Relaxed crystal structures

Sc5CoGa2 (Pbam), relaxed in r2SCAN:
{"group": "Pbam", "cell": {"a": 6.08, "b": 11.428, "c": 4.486}, "sites": [["Sc", "2a", 0, 0, 0], ["Sc", "4g", 0.1218, 0.2814, 0], ["Sc", "4h", 0.1727, 0.5955, 0.5], ["Co", "2c", 0, 0.5, 0], ["Ga", "4h", 0.1302, 0.8498, 0.5]]}

Sc4Ru3Ga (Im-3m), relaxed in r2SCAN:
{"group": "Im-3m", "cell": {"a": 6.455}, "sites": [["Sc", "8c", 0.25, 0.25, 0.25], ["Ru", "6b", 0, 0.5, 0.5], ["Ga", "2a", 0, 0, 0]]}

Sc2RuGa (Fm-3m), relaxed in r2SCAN:
{"group": "Fm-3m", "cell": {"a": 6.525}, "sites": [["Sc", "8c", 0.25, 0.25, 0.25], ["Ru", "4b", 0.5, 0.5, 0.5], ["Ga", "4a", 0, 0, 0]]}

Sc4Ru2ZnGa (P4/mmm), relaxed in r2SCAN:
{"group": "P4/mmm", "cell": {"a": 4.602, "c": 6.527}, "sites": [["Sc", "4i", 0, 0.5, 0.2511], ["Ru", "1c", 0.5, 0.5, 0], ["Ru", "1b", 0, 0, 0.5], ["Ga", "1a", 0, 0, 0], ["Zn", "1d", 0.5, 0.5, 0.5]]}

Sc2CoGa (Fm-3m), no spin, relaxed in r2SCAN:
{"group": "Fm-3m", "cell": {"a": 6.449}, "sites": [["Sc", "8c", 0.25, 0.25, 0.25], ["Co", "4b", 0.5, 0.5, 0.5], ["Ga", "4a", 0, 0, 0]]}

Sc2NiGa (Fm-3m), relaxed in r2SCAN:
{"group": "Fm-3m", "cell": {"a": 6.508}, "sites": [["Sc", "8c", 0.25, 0.25, 0.25], ["Ni", "4b", 0.5, 0.5, 0.5], ["Ga", "4a", 0, 0, 0]]}

Sc3ZrCo2Ga2 (Pn-3m), relaxed in r2SCAN:
{"group": "Pn-3m", "origin": 2, "cell": {"a": 6.546}, "sites": [["Sc", "6d", 0.25, 0.75, 0.75], ["Zr", "2a", 0.25, 0.25, 0.25], ["Co", "4b", 0, 0, 0], ["Ga", "4c", 0.5, 0.5, 0.5]]}

Sc4Co2GaGe (P4/mmm), relaxed in r2SCAN:
{"group": "P4/mmm", "cell": {"a": 4.613, "c": 6.506}, "sites": [["Sc", "4i", 0, 0.5, 0.2493], ["Co", "1c", 0.5, 0.5, 0], ["Co", "1b", 0, 0, 0.5], ["Ga", "1a", 0, 0, 0], ["Ge", "1d", 0.5, 0.5, 0.5]]}

Sc2CoGa (P4/mmm), relaxed in r2SCAN:
{"group": "P4/mmm", "cell": {"a": 3.247, "c": 6.553}, "sites": [["Sc", "2g", 0, 0, 0.2312], ["Co", "1c", 0.5, 0.5, 0], ["Ga", "1d", 0.5, 0.5, 0.5]]}

Sc2CoGa (Amm2), relaxed in r2SCAN:
{"group": "Amm2", "cell": {"a": 4.203, "b": 3.352, "c": 10.218}, "sites": [["Sc", "2a", 0, 0, 0.14], ["Sc", "2b", 0.5, 0, 0.8455], ["Co", "2b", 0.5, 0, 0.5613], ["Ga", "2a", 0, 0, 0.4228]]}
